Relaxed structures: I41md TaP(001) on Pmmn Cu3Al(001)

8 cells of TaP(001) on 4 of Cu3Al(001), with [100] along [110]; the film is strained by +1.2% and −4.5% in the plane and +1.9% along its normal. The learned potential PET-MAD placed the film on the substrate, for up to three pairs of terminations. DFT then relaxed up to 6 Å on each side of the interface, with the rest of the substrate held and the rest of the film rigid, and the same atoms of each slab alone.

The interface (24 Al, 72 Cu, 40 P and 40 Ta atoms), relaxed in r2SCAN+rVV10:
176
Lattice="4.1751 5.0961 0 -8.3503 10.1922 0 0 0 40.32" pbc="T T F"
Cu -2.089 3.83 7.111
Cu 2.086 3.83 7.111
Cu -2.089 6.36 7.111
Cu 2.086 6.36 7.111
Cu -6.265 8.926 7.111
Cu -2.089 8.926 7.111
Cu -6.264 11.456 7.111
Cu -2.089 11.456 7.111
Al -0.001 2.549 7.633
Al -4.176 7.645 7.633
Al -0.001 7.645 7.633
Al -4.176 12.741 7.633
Cu 0 5.094 7.713
Cu 4.175 5.094 7.713
Cu -4.175 10.19 7.713
Cu 0 10.19 7.713
Cu 2.088 2.547 9.269
Al -2.086 5.096 9.254
Al 2.089 5.096 9.254
Cu -2.087 7.643 9.269
Cu 2.088 7.643 9.269
Al -6.261 10.192 9.254
Al -2.086 10.192 9.254
Cu -2.087 12.739 9.269
Cu 0 1.281 9.959
Cu -0.001 3.815 9.96
Cu -4.175 6.377 9.959
Cu 0 6.377 9.959
Cu -4.176 8.911 9.96
Cu -0.001 8.911 9.96
Cu -4.175 11.473 9.959
Cu -4.176 14.007 9.96
Cu -2.088 3.819 11.438
Cu 2.088 3.819 11.438
Cu -2.087 6.372 11.44
Cu 2.088 6.372 11.44
Cu -6.263 8.915 11.438
Cu -2.088 8.915 11.438
Cu -6.263 11.468 11.44
Cu -2.087 11.468 11.44
Cu 0 0 12.168
Al 0 2.548 12.181
Cu -4.175 5.096 12.168
Cu 0 5.096 12.168
Al -4.175 7.644 12.181
Al 0 7.644 12.181
Cu -4.175 10.192 12.168
Al -4.175 12.74 12.181
Cu -2.088 2.548 13.647
Cu 2.088 2.548 13.647
Al -2.088 5.096 13.634
Al 2.088 5.096 13.634
Cu -6.263 7.644 13.647
Cu -2.088 7.644 13.647
Al -6.263 10.192 13.634
Al -2.088 10.192 13.634
Cu -0.005 1.261 14.393
Cu -0.003 3.82 14.388
Cu -4.206 6.382 14.408
Cu 0.008 6.38 14.391
Cu -4.182 8.908 14.39
Cu 0.031 8.906 14.406
Cu -4.172 11.468 14.388
Cu -4.17 14.027 14.392
Cu -2.1 6.392 15.811
Cu -2.073 8.894 15.809
Cu -2.072 3.783 15.947
Cu 2.085 3.829 15.896
Cu 2.076 6.379 15.904
Cu -6.249 8.907 15.903
Cu -6.259 11.458 15.897
Cu -2.102 11.504 15.95
Cu -4.174 5.095 16.522
Cu -0.001 5.12 16.528
Cu -4.172 10.166 16.527
Al 0.015 2.502 16.574
Cu -8.349 10.191 16.605
Al -4.188 12.786 16.574
Al -0.057 7.611 16.7
Al -4.116 7.676 16.701
Al -2.112 5.266 18.003
Al -2.059 10.014 18.003
Al 2.046 5.06 18.182
Al -6.214 10.224 18.181
Cu -6.259 12.738 18.236
Cu 1.993 7.558 18.405
Cu -6.162 7.727 18.408
Cu -0.227 3.807 18.572
Cu -3.94 11.478 18.567
Cu -4.211 6.288 18.733
Cu 0.04 8.996 18.736
Cu 0.105 1.28 18.825
Cu -4.274 14.005 18.83
Cu 0.027 6.228 18.961
Cu -4.197 9.058 18.968
Cu -2.086 7.64 19.113
Ta 0.881 3.497 20.766
Ta -1.887 5.37 20.779
Ta 2.759 6.007 20.828
Ta -6.916 9.27 20.828
Ta -2.269 9.907 20.779
Ta -5.038 11.778 20.767
Ta -4.431 7.361 20.966
Ta 0.272 7.915 20.965
P 1.001 1.267 21.762
P -1.539 3.167 21.772
P -4.166 5.09 21.8
P 0.464 5.651 21.792
P -2.079 7.638 21.791
P -4.621 9.624 21.793
P -2.619 12.11 21.772
P -5.158 14.009 21.761
Ta -0.247 2.219 23.696
Ta -2.861 4.127 23.71
Ta 1.838 4.762 23.702
Ta -0.772 6.674 23.71
Ta -3.385 8.601 23.71
Ta -5.995 10.513 23.703
Ta -1.296 11.148 23.71
Ta -3.91 13.057 23.696
P -0.508 4.445 24.693
P -3.123 6.362 24.691
P 1.577 6.991 24.689
P -5.734 8.284 24.689
P -1.034 8.913 24.691
P -8.341 10.186 24.69
P -3.649 10.83 24.693
P -6.254 12.734 24.687
Ta -1.557 3.179 26.584
Ta -4.166 5.09 26.584
Ta 0.531 5.726 26.584
Ta -2.078 7.638 26.584
Ta -4.688 9.549 26.584
Ta -7.298 11.46 26.584
Ta -2.6 12.097 26.584
Ta -5.21 14.008 26.584
P 0.793 3.497 27.57
P -1.816 5.408 27.57
P 2.881 6.045 27.57
P -4.426 7.319 27.57
P 0.272 7.956 27.57
P -7.035 9.23 27.57
P -2.338 9.867 27.57
P -4.947 11.778 27.57
Ta -0.512 4.45 29.462
Ta -3.121 6.361 29.462
Ta 1.576 6.998 29.462
Ta -5.73 8.272 29.462
Ta -1.033 8.909 29.462
Ta -8.34 10.183 29.462
Ta -3.643 10.82 29.462
Ta -6.252 12.731 29.462
P -0.25 2.221 30.456
P -2.86 4.132 30.456
P 1.837 4.769 30.456
P -0.772 6.68 30.456
P -3.382 8.591 30.456
P -5.991 10.502 30.456
P -1.294 11.139 30.456
P -3.904 13.05 30.456
Ta 0.795 3.495 32.385
Ta -1.814 5.406 32.385
Ta 2.883 6.043 32.385
Ta -4.424 7.317 32.385
Ta 0.273 7.954 32.385
Ta -7.033 9.228 32.385
Ta -2.336 9.865 32.385
Ta -4.946 11.776 32.385
P -1.556 3.177 33.357
P -4.166 5.088 33.357
P 0.531 5.725 33.357
P -2.078 7.636 33.357
P -4.688 9.547 33.357
P -7.297 11.458 33.357
P -2.6 12.095 33.357
P -5.209 14.006 33.357

The strained slab of I41md TaP(001) alone (40 P and 40 Ta atoms), relaxed in r2SCAN+rVV10:
80
Lattice="4.1751 5.0961 0 -8.3503 10.1922 0 0 0 25.6" pbc="T T F"
Ta 0.794 3.492 6.505
Ta -1.815 5.403 6.505
Ta 2.882 6.039 6.505
Ta -4.425 7.314 6.505
Ta 0.272 7.951 6.505
Ta -7.034 9.225 6.505
Ta -2.338 9.862 6.505
Ta -4.947 11.773 6.505
P -1.555 3.173 7.387
P -4.164 5.084 7.387
P 0.533 5.721 7.388
P -2.076 7.632 7.388
P -4.686 9.543 7.388
P -7.295 11.454 7.387
P -2.598 12.091 7.387
P -5.208 14.002 7.387
Ta -0.25 2.217 9.312
Ta -2.859 4.128 9.312
Ta 1.838 4.765 9.312
Ta -0.772 6.676 9.312
Ta -3.381 8.587 9.312
Ta -5.991 10.498 9.312
Ta -1.294 11.135 9.312
Ta -3.903 13.046 9.312
P -0.511 4.447 10.303
P -3.12 6.358 10.303
P 1.577 6.995 10.303
P -5.73 8.269 10.303
P -1.033 8.906 10.303
P -8.339 10.18 10.303
P -3.642 10.817 10.303
P -6.252 12.728 10.303
Ta -1.555 3.173 12.19
Ta -4.164 5.084 12.19
Ta 0.533 5.721 12.19
Ta -2.076 7.632 12.19
Ta -4.686 9.543 12.19
Ta -7.295 11.454 12.19
Ta -2.598 12.091 12.19
Ta -5.208 14.002 12.19
P 0.795 3.491 13.176
P -1.814 5.402 13.176
P 2.883 6.039 13.176
P -4.424 7.314 13.176
P 0.274 7.951 13.176
P -7.033 9.225 13.176
P -2.336 9.861 13.176
P -4.946 11.773 13.176
Ta -0.51 4.444 15.068
Ta -3.119 6.355 15.068
Ta 1.578 6.992 15.068
Ta -5.729 8.266 15.068
Ta -1.032 8.903 15.068
Ta -8.338 10.177 15.068
Ta -3.641 10.814 15.068
Ta -6.25 12.725 15.068
P -0.248 2.215 16.062
P -2.858 4.126 16.062
P 1.839 4.763 16.062
P -0.77 6.674 16.062
P -3.38 8.585 16.062
P -5.989 10.496 16.062
P -1.292 11.133 16.062
P -3.902 13.044 16.062
Ta 0.797 3.489 17.991
Ta -1.812 5.4 17.991
Ta 2.885 6.037 17.991
Ta -4.422 7.311 17.991
Ta 0.275 7.948 17.991
Ta -7.031 9.222 17.991
Ta -2.334 9.859 17.991
Ta -4.944 11.77 17.991
P -1.554 3.171 18.963
P -4.164 5.082 18.963
P 0.533 5.719 18.963
P -2.076 7.63 18.963
P -4.686 9.541 18.963
P -7.295 11.452 18.963
P -2.598 12.089 18.963
P -5.207 14 18.963

The interface (24 Al, 72 Cu, 40 P and 40 Ta atoms), relaxed in r2SCAN+rVV10:
176
Lattice="4.1751 5.0961 0 -8.3503 10.1922 0 0 0 40.32" pbc="T T F"
Cu -2.086 2.545 7.136
Al -2.088 5.094 7.09
Al 2.087 5.094 7.09
Cu -6.261 7.642 7.136
Cu -2.086 7.642 7.136
Al -6.263 10.19 7.09
Al -2.088 10.19 7.09
Cu -6.261 12.738 7.136
Cu 0 1.275 7.736
Cu 0.001 3.814 7.736
Cu -4.175 6.371 7.736
Cu 0 6.371 7.736
Cu -4.174 8.91 7.736
Cu 0.001 8.91 7.736
Cu -4.175 11.467 7.736
Cu -4.174 14.006 7.736
Cu -2.087 3.821 9.282
Cu 2.088 3.821 9.282
Cu -2.089 6.369 9.282
Cu 2.086 6.369 9.282
Cu -6.262 8.917 9.282
Cu -2.087 8.917 9.282
Cu -6.264 11.465 9.282
Cu -2.089 11.465 9.282
Al 0 2.548 9.991
Cu 0 5.095 9.968
Cu 4.175 5.095 9.968
Al -4.176 7.644 9.991
Al -0.001 7.644 9.991
Cu -4.176 10.191 9.968
Cu 0 10.191 9.968
Al -4.176 12.74 9.991
Cu 2.088 2.546 11.473
Al -2.088 5.096 11.476
Al 2.087 5.096 11.476
Cu -2.087 7.643 11.473
Cu 2.088 7.643 11.473
Al -6.263 10.192 11.476
Al -2.088 10.192 11.476
Cu -2.087 12.739 11.473
Cu 0 1.27 12.207
Cu 0 3.826 12.207
Cu -4.175 6.366 12.207
Cu 0 6.366 12.207
Cu -4.175 8.922 12.207
Cu 0 8.922 12.207
Cu -4.175 11.462 12.207
Cu -4.175 14.019 12.207
Cu -2.088 3.818 13.657
Cu 2.088 3.818 13.657
Cu -2.088 6.374 13.657
Cu 2.088 6.374 13.657
Cu -6.263 8.914 13.657
Cu -2.088 8.914 13.657
Cu -6.263 11.47 13.657
Cu -2.088 11.47 13.657
Al 0.005 2.559 14.388
Cu 0.018 5.088 14.405
Cu 4.169 5.093 14.391
Al -4.174 7.651 14.396
Al -0.015 7.665 14.384
Cu -4.174 10.2 14.4
Cu -0.001 10.19 14.394
Al -4.168 12.727 14.398
Cu -2.098 2.568 15.87
Al -2.079 5.085 15.912
Al -6.26 10.188 15.933
Cu -6.257 12.733 15.93
Al 2.095 5.074 15.991
Cu -2.103 7.673 15.972
Al -2.083 10.189 15.956
Cu -2.072 12.72 15.956
Cu 0.018 1.315 16.537
Cu -0.004 6.397 16.51
Cu -0.044 3.778 16.643
Cu -4.175 6.342 16.553
Cu 0.027 8.93 16.636
Cu -4.173 8.954 16.57
Cu -4.175 11.469 16.642
Cu -4.156 13.963 16.552
Cu -2.03 6.326 18.115
Cu 2.113 6.557 18.064
Cu 2.027 3.68 18.238
Cu -6.301 8.916 18.236
Cu -6.315 11.394 18.254
Cu -2.084 11.463 18.287
Cu -1.999 8.951 18.399
Cu 3.947 5.078 18.498
Cu 0.144 5.171 18.598
Al -4.059 7.647 18.595
Al 0.023 7.572 18.748
Cu -4.268 10.146 18.74
Cu -4.154 5.162 18.765
Cu -2.003 3.948 18.863
Al -4.08 12.758 18.851
Al 0.046 2.416 19.002
Ta -2.616 6.332 20.755
Ta 2.001 6.955 20.793
Ta -5.328 8.25 20.826
Ta -7.791 10.139 20.817
Ta -5.876 12.669 20.845
Ta -0.033 4.4 20.946
Ta -0.559 8.929 20.943
Ta -3.075 10.794 20.855
P 0.165 2.136 21.796
P -2.385 4.1 21.801
P 2.334 4.735 21.773
P -4.942 6.072 21.803
P -0.304 6.662 21.785
P -2.93 8.536 21.782
P -5.475 10.476 21.79
P -3.48 12.998 21.781
Ta -1.08 3.138 23.713
Ta -3.688 5.058 23.724
Ta 1.006 5.69 23.707
Ta -1.603 7.603 23.713
Ta -4.209 9.511 23.711
Ta -6.824 11.418 23.709
Ta -2.126 12.062 23.712
Ta -4.731 13.968 23.706
P 1.268 3.458 24.694
P -1.337 5.373 24.7
P 3.357 6.004 24.7
P -3.952 7.286 24.702
P 0.745 7.917 24.698
P -6.561 9.193 24.695
P -1.862 9.834 24.698
P -4.473 11.74 24.699
Ta 0.224 2.186 26.591
Ta -2.385 4.097 26.591
Ta 2.312 4.734 26.591
Ta -0.298 6.645 26.591
Ta -2.907 8.556 26.591
Ta -5.517 10.467 26.591
Ta -0.82 11.104 26.591
Ta -3.429 13.015 26.591
P -0.035 4.416 27.578
P -2.645 6.327 27.578
P 2.052 6.964 27.578
P -5.254 8.238 27.578
P -0.557 8.875 27.578
P -7.864 10.149 27.578
P -3.167 10.786 27.578
P -5.776 12.697 27.578
Ta 1.269 3.457 29.47
Ta -1.34 5.368 29.47
Ta 3.357 6.005 29.47
Ta -3.95 7.279 29.47
Ta 0.747 7.917 29.47
Ta -6.559 9.191 29.47
Ta -1.862 9.828 29.47
Ta -4.472 11.739 29.47
P -1.079 3.139 30.463
P -3.689 5.051 30.463
P 1.008 5.688 30.463
P -1.601 7.599 30.463
P -4.21 9.51 30.463
P -6.82 11.421 30.463
P -2.123 12.058 30.463
P -4.732 13.969 30.463
Ta -0.034 4.413 32.392
Ta -2.643 6.324 32.392
Ta 2.054 6.961 32.392
Ta -5.253 8.235 32.392
Ta -0.556 8.872 32.392
Ta -7.862 10.146 32.392
Ta -3.165 10.783 32.392
Ta -5.775 12.694 32.392
P 0.225 2.184 33.364
P -2.385 4.096 33.364
P 2.312 4.732 33.364
P -0.297 6.644 33.364
P -2.907 8.555 33.364
P -5.516 10.466 33.364
P -0.819 11.103 33.364
P -3.429 13.014 33.364
